Relaxed structures: P4/n SrBr2(001) on Fd-3m Si(100)

1 cell of SrBr2(001) on 9 of Si(100), with [010] along [011]; the film is strained by −0.7% and −0.7% in the plane and +0.7% along its normal. The learned potential PET-MAD placed the film on the substrate, for up to three pairs of terminations. DFT then relaxed up to 6 Å on each side of the interface, with the rest of the substrate held and the rest of the film rigid, and the same atoms of each slab alone.

The interface (60 Br, 18 H, 153 Si and 30 Sr atoms), relaxed in r2SCAN+rVV10:
261
Lattice="11.5209 0 0 0 11.5209 0 0 0 60.48" pbc="T T F"
H 1.923 1.66 7.449
H 5.763 1.66 7.449
H 9.603 1.66 7.449
H 1.923 5.5 7.449
H 5.763 5.5 7.449
H 9.603 5.5 7.449
H 1.923 9.34 7.449
H 5.763 9.34 7.449
H 9.603 9.34 7.449
H 1.915 3.691 8.599
H 5.755 3.691 8.599
H 9.595 3.691 8.599
H 1.915 7.531 8.599
H 5.755 7.531 8.599
H 9.595 7.531 8.599
H 1.915 11.371 8.599
H 5.755 11.371 8.599
H 9.595 11.371 8.599
Si 1.92 2.223 8.823
Si 5.76 2.223 8.823
Si 9.6 2.223 8.823
Si 1.92 6.063 8.823
Si 5.76 6.063 8.823
Si 9.6 6.063 8.823
Si 1.92 9.904 8.823
Si 5.76 9.904 8.823
Si 9.6 9.904 8.823
Si 3.839 1.896 10.114
Si 7.679 1.896 10.114
Si 11.52 1.896 10.114
Si 3.839 5.736 10.114
Si 7.679 5.736 10.114
Si 11.52 5.736 10.114
Si 3.839 9.576 10.114
Si 7.679 9.576 10.114
Si 11.52 9.576 10.114
Si 0 3.818 11.471
Si 3.841 3.818 11.471
Si 7.681 3.818 11.471
Si 0 7.658 11.471
Si 3.841 7.658 11.471
Si 7.681 7.658 11.471
Si 0 11.498 11.471
Si 3.841 11.498 11.471
Si 7.681 11.498 11.471
Si 1.92 0.002 12.827
Si 5.76 0.002 12.827
Si 9.6 0.002 12.827
Si 1.92 3.842 12.827
Si 5.76 3.842 12.827
Si 9.6 3.842 12.827
Si 1.92 7.683 12.827
Si 5.76 7.683 12.827
Si 9.6 7.683 12.827
Si 1.92 1.92 14.181
Si 5.76 1.92 14.181
Si 9.601 1.92 14.181
Si 1.92 5.76 14.181
Si 5.76 5.76 14.181
Si 9.601 5.76 14.181
Si 1.92 9.601 14.181
Si 5.76 9.601 14.181
Si 9.601 9.601 14.181
Si 0 1.92 15.539
Si 3.84 1.92 15.539
Si 7.681 1.92 15.539
Si 0 5.76 15.539
Si 3.84 5.76 15.539
Si 7.681 5.76 15.539
Si 0 9.601 15.539
Si 3.84 9.601 15.539
Si 7.681 9.601 15.539
Si 0 0 16.897
Si 3.84 0 16.897
Si 7.681 0 16.897
Si 0 3.84 16.897
Si 3.84 3.84 16.897
Si 7.681 3.84 16.897
Si 0 7.681 16.897
Si 3.84 7.681 16.897
Si 7.681 7.681 16.897
Si 1.92 0 18.255
Si 5.76 0 18.255
Si 9.601 0 18.255
Si 1.92 3.84 18.255
Si 5.76 3.84 18.255
Si 9.601 3.84 18.255
Si 1.92 7.681 18.255
Si 5.76 7.681 18.255
Si 9.601 7.681 18.255
Si 1.92 1.92 19.612
Si 5.76 1.92 19.612
Si 9.601 1.92 19.612
Si 1.92 5.76 19.612
Si 5.76 5.76 19.612
Si 9.601 5.76 19.612
Si 1.92 9.601 19.612
Si 5.76 9.601 19.612
Si 9.601 9.601 19.612
Si 0 1.92 20.97
Si 3.84 1.92 20.97
Si 7.681 1.92 20.97
Si 0 5.76 20.97
Si 3.84 5.76 20.97
Si 7.681 5.76 20.97
Si 0 9.601 20.97
Si 3.84 9.601 20.97
Si 7.681 9.601 20.97
Si 0 0 22.328
Si 3.84 0 22.328
Si 7.681 0 22.328
Si 0 3.84 22.328
Si 3.84 3.84 22.328
Si 7.681 3.84 22.328
Si 0 7.681 22.328
Si 3.84 7.681 22.328
Si 7.681 7.681 22.328
Si 1.92 0 23.686
Si 5.76 0 23.686
Si 9.601 0 23.686
Si 1.92 3.84 23.686
Si 5.76 3.84 23.686
Si 9.601 3.84 23.686
Si 1.92 7.681 23.686
Si 5.76 7.681 23.686
Si 9.601 7.681 23.686
Si 1.92 1.92 25.043
Si 5.76 1.92 25.043
Si 9.601 1.92 25.043
Si 1.92 5.76 25.043
Si 5.76 5.76 25.043
Si 9.601 5.76 25.043
Si 1.92 9.601 25.043
Si 5.76 9.601 25.043
Si 9.601 9.601 25.043
Si 11.519 1.896 26.331
Si 7.685 1.954 26.404
Si 11.515 5.698 26.375
Si 7.683 5.803 26.358
Si 0.005 9.596 26.39
Si 7.684 9.6 26.384
Si 3.833 1.903 26.466
Si 3.836 5.778 26.469
Si 3.837 9.604 26.476
Si 0.001 0.027 27.717
Si 7.693 0 27.72
Si 11.487 3.75 27.711
Si 7.717 3.926 27.716
Si 0.005 7.633 27.683
Si 7.698 7.687 27.747
Si 3.846 3.84 27.838
Si 3.809 7.691 27.901
Si 3.844 11.518 27.902
Si 9.579 0.138 29.091
Si 1.859 3.745 29.13
Si 9.605 3.836 29.107
Si 5.828 3.935 29.144
Si 9.629 7.539 29.092
Si 1.79 7.691 29.229
Si 5.825 7.73 29.158
Si 1.831 11.479 29.191
Si 5.858 11.506 29.207
Si 10.39 9.6 29.829
Si 6.755 2.008 30.159
Si 0.954 5.658 30.172
Si 1.24 1.866 30.412
Si 6.456 5.838 30.399
Si 9.172 1.976 30.54
Si 10.071 5.696 30.523
Si 1.099 9.603 30.479
Si 6.373 9.597 30.53
Br 4.089 9.703 31.491
Br 2.87 1.589 32.369
Br 4.852 6.184 32.389
Br 6.316 2.646 32.577
Br 1.427 5.099 32.575
Sr 11.21 1.93 33.138
Sr 8.084 5.874 33.107
Sr 1.997 8.132 33.246
Sr 5.896 11.185 33.385
Sr 3.878 3.878 34.214
Br 10.709 7.349 34.346
Br 8.655 0.461 34.401
Br 7.263 8.554 34.395
Br 0.548 10.747 34.379
Br 9.645 3.913 34.86
Br 3.893 9.653 35.095
Br 1.417 2.872 35.781
Br 6.353 4.911 35.763
Br 2.869 6.328 35.814
Br 4.913 1.461 35.851
Sr 9.673 9.647 36.153
Sr 7.804 2.215 36.832
Sr 11.511 5.591 36.812
Sr 2.186 0.024 36.874
Sr 5.594 7.748 36.871
Br 10.729 0.567 37.731
Br 8.593 7.219 37.73
Br 0.577 8.582 37.733
Br 7.224 10.722 37.73
Br 9.661 3.893 38.635
Br 3.898 9.652 38.635
Br 2.829 1.457 39.539
Br 6.335 2.82 39.536
Br 1.464 4.962 39.543
Br 4.972 6.327 39.538
Sr 11.369 2.022 40.427
Sr 7.954 5.766 40.426
Sr 2.029 7.944 40.427
Sr 5.773 11.36 40.426
Sr 3.901 3.892 41.189
Br 8.643 0.534 41.446
Br 10.68 7.253 41.449
Br 7.262 8.635 41.448
Br 0.538 10.67 41.447
Br 9.661 3.893 42.203
Br 3.9 9.654 42.202
Br 4.92 1.493 42.957
Br 1.503 2.873 42.958
Br 6.3 4.911 42.955
Br 2.882 6.291 42.956
Sr 9.661 9.653 43.214
Sr 2.191 0.003 43.978
Sr 7.789 2.184 43.977
Sr 0.012 5.601 43.979
Sr 5.609 7.782 43.977
Br 10.729 0.567 44.864
Br 8.593 7.219 44.863
Br 0.577 8.582 44.866
Br 7.224 10.722 44.864
Br 9.661 3.893 45.768
Br 3.898 9.652 45.768
Br 2.829 1.457 46.672
Br 6.335 2.82 46.669
Br 1.464 4.962 46.676
Br 4.972 6.327 46.671
Sr 11.361 2.061 47.521
Sr 7.96 5.729 47.52
Sr 2.05 7.905 47.57
Sr 5.748 11.402 47.569
Sr 3.901 3.894 48.337
Br 7.288 8.659 48.336
Br 0.513 10.648 48.337
Br 8.64 0.563 48.488
Br 10.681 7.226 48.489
Br 9.661 3.893 49.311
Br 3.899 9.652 49.443
Br 4.891 1.536 50.143
Br 1.476 2.896 50.081
Br 6.325 4.888 50.079
Br 2.906 6.249 50.142
Sr 9.662 9.657 50.245
Sr 5.862 7.808 50.838
Sr 1.94 11.501 50.839
Sr 8.04 2.092 51.173
Sr 11.282 5.698 51.174
Br 10.636 0.537 51.804
Br 8.688 7.251 51.801
Br 0.773 8.736 51.776
Br 7.029 10.566 51.775
Br 9.663 3.891 53.013

The strained slab of P4/n SrBr2(001) alone (60 Br and 30 Sr atoms), relaxed in r2SCAN+rVV10:
90
Lattice="11.5209 0 0 0 11.5209 0 0 0 35.84" pbc="T T F"
Br 3.887 9.655 7.104
Br 2.913 1.499 8.319
Br 6.517 2.978 8.337
Br 1.258 4.806 8.342
Br 4.865 6.286 8.318
Sr 2.275 7.846 8.949
Sr 5.5 11.465 8.947
Sr 0.091 2.055 9.289
Sr 7.684 5.733 9.29
Sr 3.888 3.896 9.89
Br 8.649 0.488 9.987
Br 10.647 7.298 9.985
Br 7.222 8.653 10.046
Br 0.553 10.655 10.049
Br 9.648 3.893 10.692
Br 3.889 9.654 10.815
Br 4.916 1.466 11.638
Br 2.86 6.322 11.637
Br 1.511 2.904 11.792
Br 6.264 4.883 11.792
Sr 9.649 9.655 11.784
Sr 7.801 2.142 12.561
Sr 11.494 5.646 12.561
Sr 5.593 7.822 12.608
Sr 2.183 11.49 12.608
Br 10.716 0.567 13.455
Br 8.58 7.219 13.454
Br 0.565 8.582 13.457
Br 7.211 10.722 13.454
Br 9.648 3.893 14.359
Br 3.886 9.652 14.359
Br 2.817 1.457 15.263
Br 6.322 2.82 15.26
Br 1.452 4.962 15.267
Br 4.959 6.327 15.262
Sr 5.76 11.36 16.15
Sr 11.357 2.022 16.151
Sr 7.941 5.766 16.15
Sr 2.016 7.944 16.151
Sr 3.888 3.892 16.913
Br 8.631 0.534 17.17
Br 10.667 7.253 17.172
Br 7.249 8.635 17.172
Br 0.526 10.67 17.171
Br 9.649 3.893 17.927
Br 3.887 9.654 17.925
Br 4.907 1.492 18.681
Br 1.49 2.873 18.682
Br 6.287 4.91 18.679
Br 2.869 6.291 18.68
Sr 9.649 9.653 18.938
Sr 2.179 0.003 19.701
Sr 7.777 2.183 19.701
Sr 0 5.601 19.703
Sr 5.597 7.782 19.701
Br 10.716 0.567 20.588
Br 8.58 7.219 20.587
Br 0.565 8.582 20.59
Br 7.211 10.722 20.587
Br 9.648 3.893 21.492
Br 3.886 9.652 21.492
Br 2.817 1.457 22.396
Br 6.322 2.82 22.393
Br 1.452 4.962 22.399
Br 4.959 6.327 22.395
Sr 11.349 2.061 23.245
Sr 7.947 5.729 23.244
Sr 2.038 7.905 23.294
Sr 5.735 11.402 23.293
Sr 3.888 3.893 24.061
Br 7.275 8.659 24.06
Br 0.5 10.648 24.061
Br 8.628 0.563 24.212
Br 10.669 7.226 24.213
Br 9.649 3.893 25.035
Br 3.887 9.652 25.166
Br 1.464 2.896 25.805
Br 6.312 4.888 25.803
Br 4.879 1.536 25.867
Br 2.894 6.249 25.866
Sr 9.649 9.657 25.969
Sr 5.849 7.808 26.562
Sr 1.927 11.5 26.562
Sr 8.027 2.092 26.897
Sr 11.27 5.698 26.898
Br 10.624 0.537 27.528
Br 8.675 7.251 27.525
Br 0.76 8.736 27.5
Br 7.016 10.566 27.498
Br 9.65 3.891 28.736
